Relaxed structures from a DFT study of these cases:
- the etch step (*Si)2(*SiH)SiH + F2(g) → (*Si)2SiHF + *SiHF (F2 breaking the Si-Si dimer bond; doped with P; P in place of a subsurface Si, two bonds from the site) on Si(100)-(2×1), with one H on each dimer atom
- the etch step F2(g) → F (on a further Si) + F (on its neighbour Si), with the surface's Si-Si parted (the first reaction of F2 near the Si-Si dimer bond of (*Si)2(*SiH)SiH; doped with P; P in place of a subsurface Si, two bonds from the site) on Si(100)-(2×1), with one H on each dimer atom

They can include metastable forms and reference structures, such as a clean host or a free molecule. Learned potentials proposed many of the starting structures, and made any amorphous part.

A slab (H24PSi55), relaxed in r2SCAN+rVV10 with the first 32 atoms held:
80
Lattice="10.8715 0 0 0 10.8715 0 0 0 22.5" pbc="T T F"
H 0.806 0.806 6.005
H 6.239 0.804 6
H 1.912 1.912 6.005
H 7.35 1.914 6
H 3.524 3.524 6.005
H 8.957 3.522 6
H 4.63 4.63 6.005
H 10.068 4.632 6
H 0.804 6.239 6
H 6.242 6.242 6.005
H 7.348 7.348 6.005
H 1.914 7.35 6
H 3.522 8.957 6
H 8.959 8.959 6.005
H 4.632 10.068 6
H 10.066 10.066 6.005
Si 0 0 6.928
Si 5.436 0 6.928
Si 2.718 2.718 6.928
Si 8.154 2.718 6.928
Si 0 5.436 6.928
Si 5.436 5.436 6.928
Si 2.718 8.154 6.928
Si 8.154 8.154 6.928
Si 4.077 1.359 8.287
Si 9.513 1.359 8.287
Si 1.359 4.077 8.287
Si 6.795 4.077 8.287
Si 4.077 6.795 8.287
Si 9.513 6.795 8.287
Si 1.359 9.513 8.287
Si 6.795 9.513 8.287
Si 8.135 0.018 9.634
Si 5.465 2.696 9.64
Si 10.854 2.736 9.634
Si 8.176 5.406 9.64
Si 2.696 5.465 9.64
Si 0.018 8.135 9.634
Si 5.406 8.175 9.64
Si 2.737 10.854 9.634
Si 1.357 1.357 10.913
Si 4.061 4.061 10.918
Si 6.811 6.81 10.918
Si 9.514 9.514 10.913
Si 6.794 1.348 11.064
Si 9.523 4.077 11.064
Si 1.348 6.794 11.064
Si 4.077 9.523 11.064
P 5.436 5.436 12.137
Si 0 0 12.212
Si 2.71 2.71 12.222
Si 8.161 8.161 12.221
Si 8.155 2.717 12.429
Si 2.717 8.155 12.429
Si 5.436 0 12.464
Si 0 5.436 12.464
Si 6.689 4.182 13.616
Si 4.182 6.689 13.617
Si 9.585 1.286 13.709
Si 3.992 1.425 13.701
Si 1.425 3.992 13.701
Si 9.447 6.88 13.7
Si 6.88 9.446 13.7
Si 1.287 9.585 13.709
Si 4.924 3.238 14.847
Si 3.238 4.924 14.847
Si 7.633 5.947 14.846
Si 5.947 7.633 14.846
Si 2.206 0.507 14.915
Si 0.506 2.206 14.914
Si 10.365 8.666 14.914
Si 8.665 10.365 14.915
H 5.415 2.92 16.22
H 2.92 5.414 16.221
H 7.952 5.457 16.22
H 5.457 7.951 16.22
H 2.592 0.129 16.307
H 0.129 2.592 16.307
H 10.741 8.279 16.307
H 8.278 10.742 16.307

A slab (H24PSi55), relaxed in r2SCAN+rVV10 with the first 32 atoms held:
80
Lattice="10.8715 0 0 0 10.8715 0 0 0 25" pbc="T T F"
H 0.806 0.806 6.005
H 6.239 0.804 6
H 1.912 1.912 6.005
H 7.35 1.914 6
H 3.524 3.524 6.005
H 8.957 3.522 6
H 4.63 4.63 6.005
H 10.068 4.632 6
H 0.804 6.239 6
H 6.242 6.242 6.005
H 7.348 7.348 6.005
H 1.914 7.35 6
H 3.522 8.957 6
H 8.959 8.959 6.005
H 4.632 10.068 6
H 10.066 10.066 6.005
Si 0 0 6.928
Si 5.436 0 6.928
Si 2.718 2.718 6.928
Si 8.154 2.718 6.928
Si 0 5.436 6.928
Si 5.436 5.436 6.928
Si 2.718 8.154 6.928
Si 8.154 8.154 6.928
Si 4.077 1.359 8.287
Si 9.513 1.359 8.287
Si 1.359 4.077 8.287
Si 6.795 4.077 8.287
Si 4.077 6.795 8.287
Si 9.513 6.795 8.287
Si 1.359 9.513 8.287
Si 6.795 9.513 8.287
Si 8.135 0.018 9.634
Si 5.465 2.696 9.64
Si 10.853 2.737 9.634
Si 8.176 5.407 9.64
Si 2.696 5.465 9.64
Si 0.018 8.135 9.634
Si 5.407 8.176 9.64
Si 2.736 10.854 9.634
Si 1.357 1.357 10.913
Si 4.06 4.06 10.917
Si 6.811 6.811 10.917
Si 9.514 9.514 10.912
Si 6.794 1.348 11.064
Si 9.523 4.078 11.064
Si 1.348 6.794 11.064
Si 4.077 9.523 11.064
P 5.436 5.435 12.134
Si 0 0 12.211
Si 2.71 2.71 12.221
Si 8.161 8.161 12.221
Si 8.155 2.717 12.428
Si 2.717 8.155 12.428
Si 5.435 0 12.464
Si 0 5.436 12.464
Si 6.688 4.183 13.614
Si 4.183 6.688 13.614
Si 9.585 1.286 13.707
Si 3.991 1.425 13.7
Si 1.424 3.992 13.7
Si 9.446 6.88 13.7
Si 6.88 9.446 13.7
Si 1.286 9.585 13.708
Si 4.925 3.238 14.845
Si 3.239 4.925 14.845
Si 7.632 5.946 14.844
Si 5.946 7.632 14.844
Si 2.205 0.506 14.913
Si 0.506 2.205 14.913
Si 10.364 8.666 14.913
Si 8.665 10.365 14.913
H 5.415 2.921 16.219
H 2.922 5.415 16.219
H 7.949 5.456 16.219
H 5.455 7.95 16.218
H 2.592 0.129 16.305
H 0.129 2.591 16.306
H 10.741 8.28 16.306
H 8.278 10.743 16.305

A slab (F2H24PSi55, net moment 1 μB), relaxed in r2SCAN+rVV10 with the first 32 atoms held:
82
Lattice="10.8715 0 0 0 10.8715 0 0 0 25" pbc="T T F"
H 0.806 0.806 6.005
H 6.239 0.804 6
H 1.912 1.912 6.005
H 7.35 1.914 6
H 3.524 3.524 6.005
H 8.957 3.522 6
H 4.63 4.63 6.005
H 10.068 4.632 6
H 0.804 6.239 6
H 6.242 6.242 6.005
H 7.348 7.348 6.005
H 1.914 7.35 6
H 3.522 8.957 6
H 8.959 8.959 6.005
H 4.632 10.068 6
H 10.066 10.066 6.005
Si 0 0 6.928
Si 5.436 0 6.928
Si 2.718 2.718 6.928
Si 8.154 2.718 6.928
Si 0 5.436 6.928
Si 5.436 5.436 6.928
Si 2.718 8.154 6.928
Si 8.154 8.154 6.928
Si 4.077 1.359 8.287
Si 9.513 1.359 8.287
Si 1.359 4.077 8.287
Si 6.795 4.077 8.287
Si 4.077 6.795 8.287
Si 9.513 6.795 8.287
Si 1.359 9.513 8.287
Si 6.795 9.513 8.287
Si 8.137 0.017 9.637
Si 5.453 2.698 9.638
Si 10.862 2.74 9.648
Si 8.188 5.399 9.645
Si 0.026 8.118 9.644
Si 5.395 8.187 9.641
Si 2.739 10.857 9.643
Si 2.688 5.469 9.652
Si 1.401 1.392 10.938
Si 4.067 4.078 10.929
Si 6.792 6.799 10.892
Si 9.524 9.509 10.914
Si 6.783 1.348 11.048
Si 9.532 4.074 11.086
Si 1.342 6.776 11.105
Si 4.07 9.528 11.084
Si 0.024 0.023 12.23
P 5.444 5.442 12.16
Si 8.163 8.137 12.24
Si 2.764 2.711 12.333
Si 8.072 2.778 12.41
Si 5.445 0.005 12.478
Si 0.012 5.398 12.539
Si 2.701 8.166 12.464
Si 9.416 1.229 13.558
Si 4.176 6.691 13.631
Si 6.532 4.096 13.679
Si 9.427 6.847 13.741
Si 6.861 9.422 13.706
Si 4.088 1.426 13.798
Si 1.466 3.974 13.828
Si 1.276 9.616 13.757
Si 7.592 5.869 14.844
Si 5.944 7.609 14.875
Si 10.338 8.669 14.94
Si 8.631 10.369 14.92
Si 2.335 0.432 15.028
Si 3.307 4.957 14.954
Si 4.824 3.1 15.33
Si 0.94 2.354 15.508
H 10.371 2.019 15.701
H 6.077 3.108 16.15
H 7.912 5.434 16.235
H 2.879 5.591 16.236
H 5.459 7.932 16.247
H 10.702 8.315 16.343
H 2.807 10.728 16.319
H 8.256 10.802 16.296
F 3.899 2.49 16.573
F 1.327 3.032 16.91

A slab (H24PSi55), relaxed in r2SCAN+rVV10 with the first 32 atoms held:
80
Lattice="10.8715 0 0 0 10.8715 0 0 0 27.5" pbc="T T F"
H 0.806 0.806 6.005
H 6.239 0.804 6
H 1.912 1.912 6.005
H 7.35 1.914 6
H 3.524 3.524 6.005
H 8.957 3.522 6
H 4.63 4.63 6.005
H 10.068 4.632 6
H 0.804 6.239 6
H 6.242 6.242 6.005
H 7.348 7.348 6.005
H 1.914 7.35 6
H 3.522 8.957 6
H 8.959 8.959 6.005
H 4.632 10.068 6
H 10.066 10.066 6.005
Si 0 0 6.928
Si 5.436 0 6.928
Si 2.718 2.718 6.928
Si 8.154 2.718 6.928
Si 0 5.436 6.928
Si 5.436 5.436 6.928
Si 2.718 8.154 6.928
Si 8.154 8.154 6.928
Si 4.077 1.359 8.287
Si 9.513 1.359 8.287
Si 1.359 4.077 8.287
Si 6.795 4.077 8.287
Si 4.077 6.795 8.287
Si 9.513 6.795 8.287
Si 1.359 9.513 8.287
Si 6.795 9.513 8.287
Si 8.135 0.018 9.634
Si 5.465 2.696 9.64
Si 10.853 2.737 9.634
Si 8.176 5.407 9.64
Si 2.696 5.465 9.64
Si 0.018 8.135 9.634
Si 5.406 8.176 9.64
Si 2.736 10.854 9.634
Si 1.357 1.357 10.913
Si 4.06 4.06 10.917
Si 6.811 6.811 10.917
Si 9.514 9.514 10.912
Si 6.794 1.348 11.064
Si 9.523 4.078 11.064
Si 1.348 6.794 11.064
Si 4.077 9.523 11.064
P 5.436 5.435 12.134
Si 0 0 12.211
Si 2.71 2.71 12.221
Si 8.161 8.161 12.221
Si 8.154 2.717 12.428
Si 2.716 8.155 12.428
Si 5.435 0 12.464
Si 0 5.436 12.464
Si 6.688 4.183 13.614
Si 4.183 6.688 13.614
Si 9.584 1.286 13.707
Si 3.991 1.425 13.7
Si 1.424 3.992 13.7
Si 9.446 6.88 13.7
Si 6.88 9.446 13.7
Si 1.286 9.585 13.708
Si 4.925 3.238 14.845
Si 3.239 4.925 14.845
Si 7.632 5.946 14.844
Si 5.946 7.632 14.844
Si 2.205 0.506 14.913
Si 0.506 2.205 14.913
Si 10.364 8.666 14.913
Si 8.665 10.365 14.913
H 5.415 2.921 16.218
H 2.922 5.415 16.219
H 7.949 5.456 16.219
H 5.455 7.95 16.218
H 2.592 0.129 16.305
H 0.129 2.591 16.306
H 10.741 8.28 16.306
H 8.278 10.743 16.305

A slab (F2H24PSi55), relaxed in r2SCAN+rVV10 with the first 32 atoms held:
82
Lattice="10.8715 0 0 0 10.8715 0 0 0 25" pbc="T T F"
H 0.806 0.806 6.005
H 6.239 0.804 6
H 1.912 1.912 6.005
H 7.35 1.914 6
H 3.524 3.524 6.005
H 8.957 3.522 6
H 4.63 4.63 6.005
H 10.068 4.632 6
H 0.804 6.239 6
H 6.242 6.242 6.005
H 7.348 7.348 6.005
H 1.914 7.35 6
H 3.522 8.957 6
H 8.959 8.959 6.005
H 4.632 10.068 6
H 10.066 10.066 6.005
Si 0 0 6.928
Si 5.436 0 6.928
Si 2.718 2.718 6.928
Si 8.154 2.718 6.928
Si 0 5.436 6.928
Si 5.436 5.436 6.928
Si 2.718 8.154 6.928
Si 8.154 8.154 6.928
Si 4.077 1.359 8.287
Si 9.513 1.359 8.287
Si 1.359 4.077 8.287
Si 6.795 4.077 8.287
Si 4.077 6.795 8.287
Si 9.513 6.795 8.287
Si 1.359 9.513 8.287
Si 6.795 9.513 8.287
Si 2.729 0 9.633
Si 8.136 0.017 9.633
Si 0 2.731 9.634
Si 5.47 2.691 9.638
Si 8.161 5.412 9.637
Si 2.691 5.47 9.64
Si 0.018 8.135 9.633
Si 5.41 8.16 9.639
Si 4.062 4.059 10.907
Si 6.791 6.79 10.949
Si 9.516 9.515 10.913
Si 1.385 1.385 10.953
Si 9.525 4.08 11.026
Si 4.072 9.52 11.026
Si 6.795 1.346 11.065
Si 1.345 6.797 11.067
Si 0.01 0.005 12.209
P 5.405 5.396 12.186
Si 8.156 8.156 12.219
Si 2.752 2.751 12.278
Si 8.182 2.721 12.397
Si 10.842 5.434 12.436
Si 2.717 8.181 12.405
Si 5.426 10.844 12.429
Si 6.738 4.166 13.622
Si 4.173 6.731 13.611
Si 9.587 1.288 13.695
Si 4.007 1.381 13.703
Si 1.379 4.007 13.699
Si 9.444 6.883 13.699
Si 6.873 9.445 13.689
Si 1.282 9.586 13.707
Si 2.198 0.498 14.927
Si 0.496 2.201 14.92
Si 5.583 2.594 14.92
Si 2.707 5.464 14.944
Si 7.638 5.955 14.861
Si 5.948 7.641 14.855
Si 10.358 8.671 14.914
Si 8.663 10.366 14.894
H 6.679 1.662 15.317
F 1.739 6.608 15.561
H 3.376 4.839 16.106
H 7.959 5.474 16.236
H 5.457 7.965 16.227
H 2.583 0.121 16.318
H 0.114 2.589 16.31
F 5.02 3.198 16.301
H 10.695 8.323 16.321
H 8.283 10.738 16.288

A slab (F2H24PSi55), relaxed in r2SCAN+rVV10 with the first 32 atoms held:
82
Lattice="10.8715 0 0 0 10.8715 0 0 0 25" pbc="T T F"
H 0.806 0.806 6.005
H 6.239 0.804 6
H 1.912 1.912 6.005
H 7.35 1.914 6
H 3.524 3.524 6.005
H 8.957 3.522 6
H 4.63 4.63 6.005
H 10.068 4.632 6
H 0.804 6.239 6
H 6.242 6.242 6.005
H 7.348 7.348 6.005
H 1.914 7.35 6
H 3.522 8.957 6
H 8.959 8.959 6.005
H 4.632 10.068 6
H 10.066 10.066 6.005
Si 0 0 6.928
Si 5.436 0 6.928
Si 2.718 2.718 6.928
Si 8.154 2.718 6.928
Si 0 5.436 6.928
Si 5.436 5.436 6.928
Si 2.718 8.154 6.928
Si 8.154 8.154 6.928
Si 4.077 1.359 8.287
Si 9.513 1.359 8.287
Si 1.359 4.077 8.287
Si 6.795 4.077 8.287
Si 4.077 6.795 8.287
Si 9.513 6.795 8.287
Si 1.359 9.513 8.287
Si 6.795 9.513 8.287
Si 2.729 0.001 9.633
Si 8.135 0.018 9.633
Si 0 2.73 9.633
Si 5.47 2.692 9.641
Si 8.159 5.411 9.638
Si 2.692 5.47 9.641
Si 0.018 8.135 9.634
Si 5.411 8.159 9.638
Si 4.062 4.062 10.91
Si 9.515 9.515 10.913
Si 1.388 1.389 10.953
Si 9.523 4.077 11.023
Si 6.786 6.786 10.952
Si 4.076 9.523 11.023
Si 6.797 1.345 11.068
Si 1.346 6.796 11.069
Si 0.009 0.009 12.207
P 5.4 5.401 12.197
Si 8.155 8.154 12.219
Si 2.752 2.752 12.283
Si 8.183 2.722 12.399
Si 10.844 5.427 12.433
Si 2.723 8.182 12.4
Si 5.428 10.843 12.431
Si 6.737 4.165 13.624
Si 4.165 6.737 13.627
Si 9.591 1.29 13.698
Si 4.01 1.382 13.703
Si 1.384 4.01 13.706
Si 9.442 6.874 13.693
Si 6.875 9.441 13.693
Si 1.29 9.592 13.698
Si 2.203 0.499 14.929
Si 0.5 2.202 14.93
Si 5.58 2.597 14.925
Si 2.581 5.596 14.925
Si 7.64 5.95 14.865
Si 5.952 7.639 14.867
Si 10.364 8.668 14.897
Si 8.667 10.365 14.897
H 6.678 1.664 15.318
H 1.637 6.701 15.268
H 7.97 5.468 16.238
H 5.472 7.969 16.239
H 2.587 0.111 16.317
H 0.112 2.585 16.318
F 5.014 3.206 16.292
F 3.152 5.071 16.325
H 10.728 8.296 16.295
H 8.293 10.73 16.294
